Relaxed crystal structures

LiPtZnSb (F-43m), relaxed in r2SCAN:
{"group": "F-43m", "cell": {"a": 6.393}, "sites": [["Sb", "4a", 0, 0, 0], ["Zn", "4b", 0.5, 0.5, 0.5], ["Pt", "4c", 0.25, 0.25, 0.25], ["Li", "4d", 0.75, 0.75, 0.75]]}

ScPtZnAl (F-43m), relaxed in r2SCAN:
{"group": "F-43m", "cell": {"a": 6.336}, "sites": [["Al", "4a", 0, 0, 0], ["Sc", "4b", 0.5, 0.5, 0.5], ["Pt", "4c", 0.25, 0.25, 0.25], ["Zn", "4d", 0.75, 0.75, 0.75]]}

CaPt2ZnH (P4/mmm), relaxed in r2SCAN:
{"group": "P4/mmm", "cell": {"a": 3.37, "c": 6.353}, "sites": [["H", "1a", 0, 0, 0], ["Ca", "1c", 0.5, 0.5, 0], ["Zn", "1d", 0.5, 0.5, 0.5], ["Pt", "2g", 0, 0, 0.2918]]}

MgPt2ZnH (P4/mmm), relaxed in PBE:
{"group": "P4/mmm", "cell": {"a": 3.2, "c": 6.388}, "sites": [["H", "1a", 0, 0, 0], ["Mg", "1c", 0.5, 0.5, 0], ["Zn", "1d", 0.5, 0.5, 0.5], ["Pt", "2g", 0, 0, 0.2764]]}

CaPt2CdH (P4/mmm), relaxed in PBE:
{"group": "P4/mmm", "cell": {"a": 3.6, "c": 6.304}, "sites": [["H", "1a", 0, 0, 0], ["Ca", "1c", 0.5, 0.5, 0], ["Cd", "1d", 0.5, 0.5, 0.5], ["Pt", "2g", 0, 0, 0.285]]}

Pt2ZnAl2Si (P-4m2), relaxed in r2SCAN:
{"group": "P-4m2", "cell": {"a": 4.138, "c": 5.854}, "sites": [["Al", "1a", 0, 0, 0], ["Zn", "1b", 0.5, 0.5, 0], ["Al", "1c", 0.5, 0.5, 0.5], ["Si", "1d", 0, 0, 0.5], ["Pt", "2g", 0, 0.5, 0.267]]}

Pt2ZnAl2Si (P-4m2), relaxed in PBE:
{"group": "P-4m2", "cell": {"a": 4.172, "c": 5.903}, "sites": [["Al", "1a", 0, 0, 0], ["Zn", "1b", 0.5, 0.5, 0], ["Al", "1c", 0.5, 0.5, 0.5], ["Si", "1d", 0, 0, 0.5], ["Pt", "2g", 0, 0.5, 0.2681]]}
